Relaxed surfaces of Na2Mo2O7 (C2/m)

Miller indices refer to the conventional cell with roughly a = 7.3 Å, b = 9.6 Å, c = 5.2 Å, beta = 103.0°. A slab's termination, or an adsorbate's site, needn't be the most stable one. Unless it was free, the lattice is the bulk crystal's, which may come from another functional.

A (010) slab (6 Mo, 6 Na and 21 O atoms), relaxed in r2SCAN:
33
Lattice="5.3379 0 0 1.5616 7.1288 0 0 0 27.3956" pbc="T T F"
Na 0 0 7.536
O 1.646 1.651 7.618
O 5.254 5.477 7.618
O 3.45 3.564 8.877
Mo 2.594 1.907 9.042
Mo 4.306 5.222 9.042
O 3.898 0.741 9.153
O 3.001 6.387 9.153
O 1.594 1.914 10.464
O 5.306 5.215 10.464
Na 0 0 10.872
Na 0.781 3.564 11.941
O 4.491 1.731 12.268
O 2.409 5.398 12.268
O 2.669 0 13.698
Mo 3.506 1.673 13.698
O 2.231 2.873 13.698
O 4.668 4.256 13.698
Mo 3.394 5.456 13.698
O 4.491 1.731 15.127
O 2.409 5.398 15.127
Na 0.781 3.564 15.455
Na 0 0 16.524
O 1.594 1.914 16.932
O 5.306 5.215 16.932
O 3.898 0.741 18.243
O 3.001 6.387 18.243
Mo 2.594 1.907 18.354
Mo 4.306 5.222 18.354
O 3.45 3.564 18.518
O 1.646 1.651 19.777
O 5.254 5.477 19.777
Na 0 0 19.86

A (021) slab (8 Mo, 8 Na and 28 O atoms), relaxed in r2SCAN:
44
Lattice="7.3591 0 0 -2.4858 6.8614 0 0 0 29.099" pbc="T T F"
O 3.914 3.852 7.549
O 4.064 1.055 8.832
Na 1.808 0.897 9.191
Mo 3.577 3.936 9.209
O -0.43 1.473 9.306
O 2.075 3.112 9.594
O 3.32 5.744 9.629
Mo 5.445 0.7 9.821
Na -0.119 3.739 9.84
O 4.971 3.374 10.137
O -0.211 5.993 10.7
O 5.132 0.899 11.527
O 0.005 3.617 12.169
Mo -0.513 6.222 12.412
Na 5.064 3.094 12.464
O 1.634 1.204 12.558
O 2.841 3.869 12.649
O 5.371 5.472 12.931
Mo 1.395 2.995 13.039
Na 3.152 6.271 13.28
O 0.827 5.904 13.486
O 5.488 1.735 14.353
O 1.123 3.09 14.746
O 3.298 5.783 15.613
Na 0.974 5.415 15.819
Mo 5.216 1.83 16.06
O -1.245 6.214 16.168
O 3.77 0.956 16.45
O 4.977 3.621 16.541
Na 1.547 1.731 16.635
Mo 4.638 5.464 16.687
O 6.606 1.207 16.93
O 1.478 3.925 17.572
O 4.336 5.693 18.399
O 1.64 1.451 18.962
Na 6.73 1.086 19.259
Mo 1.166 4.125 19.278
O 4.536 1.713 19.505
O 0.805 5.942 19.47
O -0.318 3.351 19.793
Mo 3.034 0.889 19.89
Na 4.803 3.927 19.908
O 2.547 3.77 20.267
O 2.697 0.973 21.55
